Relaxed point defects in InGeF7 (P-1)

Each is one defect in a periodic cell, named by the atoms that it adds and removes. Nearby atoms may have rearranged, and its site needn't be the most stable one. Unless it was free, the lattice is the bulk crystal's, which may come from another functional.

In in place of one F atom (F111Ge16In17, charge +1, atomic moments summing to 0.8 μB), loosely relaxed in r2SCAN:
144
Lattice="0.0226 -11.0379 0.0021 10.4888 5.5194 -0.001 -0.0688 -1.8242 15.0506" pbc="T T T"
F 4.044 -4.023 0.089
F 9.408 -3.964 0.052
F 9.167 1.386 0.111
F 3.919 1.398 0.197
F 2.874 -5.859 1.547
F 8.141 -5.82 1.523
F 7.655 -2.822 1.528
F 0.365 -10.892 1.603
F 2.423 -8.295 1.629
F 5.593 -5.357 1.575
F 0.356 -5.34 1.63
F 2.398 -2.823 1.581
F 8.143 -0.384 1.598
F 5.599 0.159 1.616
F 7.675 2.749 1.563
F 5.185 -7.972 1.743
Ge 6.62 -6.835 1.67
F 5.152 -2.452 1.738
Ge 1.352 -1.345 1.725
Ge 6.598 -1.344 1.693
F 2.896 -0.377 1.687
F 10.396 3.058 1.701
Ge 1.352 -6.839 1.759
F 10.401 -2.433 1.843
In 3.898 -4.116 2.345
In 9.141 -4.099 2.357
In 3.888 1.424 2.42
In 9.116 1.403 2.363
F 1.444 -6.849 3.538
F 6.709 -6.845 3.45
F 1.368 -1.374 3.509
F 6.663 -1.376 3.473
F 2.137 -9.846 3.602
F 2.152 -4.366 3.566
F 7.39 -4.328 3.551
F 7.354 1.169 3.552
F 4.765 -5.093 3.936
F 9.992 -5.075 3.965
F 4.026 -2.543 4.008
F 4.731 0.422 4
F 9.984 0.438 3.973
F 9.294 2.966 4.03
F 4.053 -8.06 4.076
F 9.272 -2.529 4.08
In 1.189 -10.672 5.207
In 1.195 -5.163 5.203
In 6.459 -5.155 5.176
In 6.427 0.37 5.212
F 8.186 -6.378 5.562
F 2.95 -6.331 5.599
F 2.909 -0.867 5.591
F 8.156 -0.817 5.585
Ge 3.882 -2.395 5.781
Ge 9.114 3.127 5.802
Ge 3.898 -7.869 5.86
F 0.128 -6.868 5.941
F 5.434 -6.885 5.864
F 2.384 -3.401 5.897
F 7.604 -3.374 5.916
Ge 9.096 -2.358 5.851
F 0.127 -1.369 5.912
F 5.397 -1.386 5.859
F 7.619 2.117 5.877
F 2.397 -8.859 5.951
F 4.938 -3.843 6.101
F 10.181 1.695 6.15
F 10.148 -3.807 6.155
F 4.918 1.716 6.175
F 1.473 -10.778 7.387
F 6.747 -5.324 7.411
F 6.663 0.215 7.444
F 1.464 -5.304 7.466
F 3.774 -7.508 7.624
F 3.76 -2.17 7.563
F 8.857 -2.048 7.621
F 8.889 3.356 7.579
F 0.257 -8.836 8.666
F 5.661 -3.513 8.817
F 5.564 -9.037 8.907
F 0.327 -3.539 8.94
F 2.891 -9.403 8.99
F 10.187 -6.039 9.041
Ge 1.245 -10.29 9.086
F 8.163 -4.108 9.131
F 8.08 1.437 9.132
F 5.021 -5.947 9.174
Ge 1.307 -5.042 9.227
Ge 6.604 -5.035 9.175
F 2.892 -4.158 9.201
F 4.989 -0.474 9.229
F 10.248 -0.484 9.235
Ge 6.521 0.509 9.215
F 2.367 -1.212 9.373
F 2.175 -6.61 9.54
F 7.445 -6.613 9.466
F 7.433 -1.038 9.508
In 4.047 -2.382 9.666
In 9.178 3.26 9.694
In 3.994 -7.729 9.811
In 9.177 -2.239 9.786
F 6.437 -4.8 10.94
F 1.17 -4.8 11.021
F 6.407 0.737 11.002
F 0.236 -8.347 11.114
F 5.609 -7.807 11.118
F 5.47 -2.369 11.148
F 0.365 -2.234 11.124
In 1.572 -11.486 11.328
F 2.86 -8.509 11.426
F 8.098 -2.847 11.408
F 2.805 -2.655 11.402
F 8.261 2.629 11.421
F 3.792 -5.985 11.579
F 9.117 -5.927 11.552
F 9.115 -0.452 11.597
F 3.745 -0.228 11.665
In 6.588 -8.683 12.704
In 6.527 -3.189 12.738
In 1.277 -3.361 12.798
In 1.319 -8.5 12.9
F 0.278 -10.474 13.053
Ge 9.113 -5.95 13.347
F 5.48 -4.985 13.27
F 2.211 -1.244 13.34
F 7.557 -6.868 13.449
Ge 3.936 -5.942 13.361
F 0.109 -4.996 13.406
F 8.203 -4.389 13.406
F 3.051 -4.339 13.368
F 7.442 -1.329 13.409
Ge 9.031 -0.452 13.378
F 5.398 0.638 13.389
F 8.129 1.114 13.436
F 10.079 3.561 13.435
F 4.77 -7.537 13.455
F 2.27 -6.737 13.502
F 9.982 -2.002 13.452
F 4.742 -1.932 13.468
Ge 3.905 -0.354 13.486
F 2.898 -9.886 13.568
F 6.477 -8.71 14.918
F 1.3 -3.174 14.948
F 6.44 -3.204 14.926
F 1.117 -8.776 14.998

In in place of one Ge atom (F112Ge15In17, charge -1), loosely relaxed in r2SCAN:
144
Lattice="0.0226 -11.0379 0.0021 10.4888 5.5194 -0.001 -0.0688 -1.8242 15.0506" pbc="T T T"
F 4.013 -4.113 0.109
F 4.017 1.405 0.109
F 9.26 1.443 0.102
F 9.17 -4.168 0.152
F 0.381 -10.886 1.612
F 2.393 -8.368 1.575
F 8.171 -5.957 1.635
F 2.914 -5.925 1.619
F 0.368 -5.369 1.611
F 5.635 -5.367 1.604
F 2.389 -2.844 1.581
F 7.631 -2.838 1.587
F 2.891 -0.394 1.592
F 8.14 -0.396 1.574
F 5.605 0.156 1.61
F 7.604 2.649 1.568
Ge 1.356 -6.878 1.701
Ge 6.606 -6.888 1.697
F 5.126 -2.458 1.743
F 10.385 -2.466 1.746
Ge 1.343 -1.36 1.69
Ge 6.587 -1.356 1.688
F 5.134 -7.974 1.758
F 10.374 3.056 1.766
In 3.9 -4.139 2.341
In 3.877 1.388 2.34
In 9.125 1.38 2.333
In 9.14 -4.136 2.354
F 1.408 -6.907 3.481
F 6.663 -6.919 3.477
F 1.403 -1.376 3.471
F 6.643 -1.383 3.464
F 2.175 -9.897 3.587
F 2.168 -4.385 3.578
F 7.412 -4.394 3.573
F 7.398 1.112 3.565
F 4.792 -5.094 3.942
F 10.027 0.449 3.94
F 10.032 -5.072 3.967
F 4.076 -2.601 4.048
F 4.766 0.454 3.95
F 9.231 2.952 4.043
F 4.042 -8.067 4.058
F 9.276 -2.554 4.064
In 1.216 -10.675 5.233
In 1.197 -5.14 5.225
In 6.452 -5.144 5.225
In 6.421 0.381 5.224
F 2.966 -6.306 5.548
F 2.988 -0.858 5.481
F 8.175 -0.81 5.517
F 8.19 -6.348 5.58
Ge 3.885 -7.863 5.837
Ge 3.895 -2.38 5.825
Ge 9.102 -2.352 5.845
F 0.128 -1.42 5.848
Ge 9.09 3.133 5.825
F 2.359 -8.801 5.903
F 0.143 -6.869 5.894
F 5.44 -6.901 5.851
F 2.371 -3.353 5.904
F 7.588 -3.349 5.892
F 5.441 -1.397 5.858
F 7.561 2.167 5.873
F 10.116 1.66 6.138
F 4.914 -3.853 6.152
F 10.132 -3.802 6.164
F 4.879 1.696 6.157
F 1.548 -10.848 7.242
F 1.48 -5.263 7.409
F 6.717 -5.279 7.429
F 6.735 0.244 7.413
F 3.771 -7.508 7.588
F 3.767 -2.081 7.584
F 8.855 -2.009 7.584
F 8.894 3.364 7.591
F 0.214 -8.791 8.832
F 5.685 -8.971 8.86
F 0.322 -3.503 8.868
F 5.543 -3.516 8.883
F 3.138 -9.447 9.111
F 10.076 -6.008 9.13
F 2.87 -4.038 9.117
F 8.067 -3.989 9.13
F 10.272 -0.415 9.15
F 8.141 1.459 9.148
F 5.023 -5.948 9.175
Ge 1.332 -4.976 9.192
Ge 6.575 -4.984 9.209
F 5.047 -0.44 9.152
Ge 6.575 0.548 9.193
In 1.358 -10.462 9.263
F 2.251 -6.526 9.449
F 7.46 -6.544 9.478
F 2.269 -1.26 9.487
F 7.49 -1.007 9.479
In 4.019 -7.712 9.829
In 4.016 -2.23 9.829
In 9.253 -2.177 9.833
In 9.231 3.297 9.806
F 1.179 -4.782 10.969
F 6.405 -4.781 10.986
F 6.397 0.747 10.971
F 0.419 -7.753 11.137
F 5.673 -7.766 11.106
F 0.386 -2.289 11.113
F 5.682 -2.255 11.09
F 1.153 -10.322 11.297
F 3.028 -8.448 11.483
F 3.076 -3.008 11.509
F 8.274 -2.956 11.479
F 8.252 2.573 11.456
F 3.772 -5.953 11.582
F 9.044 -5.927 11.629
F 3.773 -0.431 11.585
F 9.008 -0.439 11.576
In 1.301 -8.756 12.72
In 6.562 -8.725 12.702
In 1.316 -3.197 12.694
In 6.551 -3.204 12.707
F 0.058 -4.871 13.272
F 5.285 -4.867 13.292
F 5.317 0.637 13.292
Ge 3.836 -5.984 13.361
Ge 9.087 -5.979 13.398
F 4.835 -1.96 13.44
Ge 3.841 -0.451 13.36
Ge 9.091 -0.456 13.356
F 0.005 -10.361 13.496
F 2.855 -9.995 13.528
F 4.836 -7.486 13.45
F 2.295 -6.951 13.471
F 7.543 -6.963 13.463
F 2.782 -4.51 13.507
F 8.004 -4.513 13.511
F 10.068 -1.965 13.469
F 2.296 -1.421 13.471
F 7.541 -1.419 13.471
F 8.05 1.031 13.472
F 10.077 3.563 13.471
F 6.416 -3.228 14.949
F 6.446 -8.761 14.956
F 1.222 -8.721 14.963
F 1.176 -3.243 14.952
